Relaxed surfaces of Mg2NiIr5B2 (P4/mbm)

Miller indices refer to the conventional cell with roughly a = 9.3 Å, c = 2.9 Å. A slab's termination, or an adsorbate's site, needn't be the most stable one. Unless it was free, the lattice is the bulk crystal's, which may come from another functional.

A (110) slab (8 B, 20 Ir, 8 Mg and 4 Ni atoms, net moment 0.1 μB), relaxed in r2SCAN:
40
Lattice="2.9042 0 0 0 13.189 0 0 0 27.5083" pbc="T T F"
Ni 0 0.06 7.23
B 0 3.408 8.117
Ir 1.452 1.913 8.195
Mg 0 9.869 8.212
Ir 1.452 4.836 8.356
Ir 1.452 7.367 9.044
Ir 1.452 12.274 9.007
B 0 8.166 10.335
Ir 1.452 9.876 10.441
B 0 11.555 10.431
Mg 0 0.982 10.52
Ir 1.452 3.306 10.516
Mg 0 5.614 10.68
Ir 1.452 7.606 11.911
Ir 1.452 12.224 11.884
B 0 3.255 12.057
Mg 0 9.884 12.76
Ir 1.452 1.853 12.869
Ir 1.452 4.673 12.9
Ni 0 6.575 13.731
Ni 0 13.169 13.778
Ir 1.452 8.448 14.64
Ir 1.452 11.267 14.608
Mg 0 3.29 14.749
B 0 9.85 15.451
Ir 1.452 1.011 15.598
Ir 1.452 5.629 15.624
Mg 0 12.209 16.829
Mg 0 7.576 16.989
Ir 1.452 9.9 16.992
Ir 1.452 3.282 17.067
B 0 4.961 17.077
B 0 1.572 17.173
Ir 1.452 0.772 18.465
Ir 1.452 5.679 18.501
Ir 1.452 11.43 19.152
Mg 0 3.274 19.296
Ir 1.452 8.507 19.313
B 0 10.003 19.391
Ni 0 6.655 20.278

A (110) slab (8 B, 20 Ir, 8 Mg and 4 Ni atoms, net moment 0.2 μB), relaxed in r2SCAN with the first 14 atoms held:
40
Lattice="2.9042 0 0 0 13.189 0 0 0 26.5708" pbc="T T F"
Ir 1.452 7.528 11.882
Ir 1.452 12.256 11.882
B 0 3.297 12.135
Ir 1.452 1.87 12.817
Ir 1.452 4.724 12.817
Mg 0 9.892 12.785
Ni 0 0 13.754
Ni 0 6.594 13.754
Mg 0 3.297 14.723
Ir 1.452 8.465 14.692
Ir 1.452 11.319 14.692
B 0 9.892 15.374
Ir 1.452 0.933 15.627
Ir 1.452 5.661 15.627
Ni 0 6.602 7.185
Ni 0 13.181 7.185
Ir 1.452 1.8 8.221
Ir 1.452 4.795 8.221
Mg 0 9.892 8.206
B 0 3.297 8.561
Ir 1.452 7.529 9.007
Ir 1.452 12.254 9.007
B 0 8.216 10.438
B 0 11.568 10.438
Mg 0 0.979 10.498
Ir 1.452 3.297 10.479
Mg 0 5.615 10.498
Ir 1.452 9.892 10.478
Mg 0 7.597 16.934
Mg 0 12.187 16.934
Ir 1.452 3.297 17.029
Ir 1.452 9.892 16.99
B 0 1.588 17.168
B 0 5.007 17.168
Ir 1.452 0.787 18.471
Ir 1.452 5.807 18.471
Ir 1.452 8.405 19.189
Ir 1.452 11.379 19.189
Mg 0 3.297 19.259
B 0 9.892 19.314

A (100) slab (16 B, 40 Ir, 16 Mg and 8 Ni atoms), relaxed in r2SCAN with the first 40 atoms held:
80
Lattice="2.9042 0 0 0 18.6515 0 0 0 32.5097" pbc="T T F"
B 0 8.139 11.821
B 0 17.465 11.821
Ir 1.452 6.648 12.348
Ir 1.452 15.973 12.348
Ir 1.452 -0.001 13.007
Ni 0 4.662 13.007
Ir 1.452 9.325 13.007
Ni 0 13.988 13.007
Ir 1.452 2.677 13.667
Ir 1.452 12.002 13.667
B 0 1.186 14.194
B 0 10.511 14.194
Mg 0 7.68 14.653
Mg 0 17.006 14.653
Ir 1.452 5.326 14.992
Ir 1.452 14.652 14.992
Ir 1.452 0.659 15.685
Ir 1.452 9.985 15.685
Mg 0 3.016 16.024
Mg 0 12.341 16.024
B 0 5.847 16.486
B 0 15.172 16.486
Ir 1.452 7.341 17.006
Ir 1.452 16.667 17.006
Ni 0 -0.001 17.67
Ir 1.452 4.662 17.67
Ni 0 9.325 17.67
Ir 1.452 13.988 17.67
Ir 1.452 1.983 18.334
Ir 1.452 11.309 18.334
B 0 3.477 18.855
B 0 12.803 18.855
Mg 0 6.308 19.317
Mg 0 15.634 19.317
Ir 1.452 8.665 19.656
Ir 1.452 17.991 19.656
Ir 1.452 3.998 20.349
Ir 1.452 13.324 20.349
Mg 0 1.644 20.688
Mg 0 10.97 20.688
B 0 5.916 7.621
B 0 15.242 7.621
Ir 1.452 7.289 7.925
Ir 1.452 16.614 7.926
Ni 0 0.045 8.286
Ir 1.452 4.538 8.29
Ni 0 9.37 8.286
Ir 1.452 13.863 8.29
Ir 1.452 1.896 9.193
Ir 1.452 11.222 9.193
B 0 3.386 9.48
B 0 12.712 9.48
Mg 0 6.173 10.088
Mg 0 15.499 10.088
Ir 1.452 8.621 10.31
Ir 1.452 17.946 10.31
Ir 1.452 3.961 11.033
Ir 1.452 13.286 11.033
Mg 0 1.628 11.438
Mg 0 10.954 11.438
B 0 8.151 21.168
B 0 17.477 21.168
Ir 1.452 6.657 21.65
Ir 1.452 15.983 21.65
Ir 1.452 9.317 22.341
Ir 1.452 18.643 22.341
Ni 0 4.707 22.388
Ni 0 14.032 22.388
Ir 1.452 2.669 22.837
Ir 1.452 11.995 22.837
B 0 1.215 23.54
B 0 10.541 23.54
Mg 0 7.681 24.1
Mg 0 17.007 24.1
Ir 1.452 5.371 24.253
Ir 1.452 14.697 24.253
Ir 1.452 0.822 24.987
Ir 1.452 10.148 24.987
Mg 0 3.254 25.152
Mg 0 12.58 25.151

A (310) slab (16 B, 40 Ir, 16 Mg and 8 Ni atoms, net moment 0.4 μB), relaxed in r2SCAN with the first 29 atoms held:
80
Lattice="2.9042 0 0 0 29.4911 0 0 0 25.708" pbc="T T F"
Mg 0 14.312 10.743
B 0 23.617 10.86
Ir 1.452 11.794 10.992
Ir 1.452 19.367 11.392
Ir 1.452 27.795 11.409
Ir 1.452 7.372 11.61
Ir 1.452 22.118 11.61
Ir 1.452 16.441 11.81
Ir 1.452 24.869 11.827
Ir 1.452 2.951 12.227
B 0 20.62 12.359
Mg 0 0.433 12.476
Mg 0 5.291 12.65
B 0 8.123 13.11
Ir 1.452 9.704 13.082
Ni 0 11.796 13.084
Ir 1.452 13.888 13.086
B 0 15.47 13.058
Ni 0 26.542 13.084
Mg 0 18.301 13.518
Mg 0 23.159 13.692
B 0 2.973 13.809
Ir 1.452 20.641 13.941
Ir 1.452 28.214 14.341
Ir 1.452 7.151 14.358
Ir 1.452 1.474 14.559
Ir 1.452 16.22 14.559
Ir 1.452 4.226 14.776
Ir 1.452 25.288 14.759
Ni 0 23.5 7.099
Ni 0 8.824 7.203
Ir 1.452 21.418 7.434
Ir 1.452 25.614 7.443
B 0 19.943 7.45
B 0 27.023 7.499
Mg 0 0.935 7.829
Mg 0 5.468 7.821
Ir 1.452 3.179 8.07
B 0 14.761 8.33
Ir 1.452 18.726 8.253
Ir 1.452 28.177 8.518
Ir 1.452 10.383 8.583
Ir 1.452 13.262 8.63
Ir 1.452 16.078 8.843
Ir 1.452 7.603 8.856
B 0 11.719 9.321
Ir 1.452 23.554 9.273
Mg 0 20.953 9.637
Mg 0 25.975 9.802
Ni 0 2.971 10.053
B 0 6.625 10.094
Ni 0 17.752 10.14
B 0 28.785 10.135
Ir 1.452 0.869 10.234
Ir 1.452 5.052 10.213
Mg 0 9.464 10.666
Ir 1.452 11.747 15.178
B 0 29.459 15.347
Mg 0 9.309 15.408
Mg 0 14.084 15.431
Ir 1.452 22.711 15.884
Ni 0 5.905 15.963
Ir 1.452 18.52 15.97
B 0 16.914 16.138
Ni 0 20.62 16.132
B 0 24.356 16.131
Mg 0 27.056 16.472
Mg 0 2.491 16.751
B 0 11.934 16.922
Ir 1.452 29.448 16.86
Ir 1.452 7.542 17.33
Ir 1.452 15.859 17.259
Ir 1.452 4.713 17.48
Ir 1.452 10.352 17.533
Ir 1.452 13.278 17.517
Ir 1.452 24.934 17.558
B 0 8.845 17.838
Ir 1.452 20.382 18.117
Mg 0 18.078 18.322
Mg 0 22.67 18.292
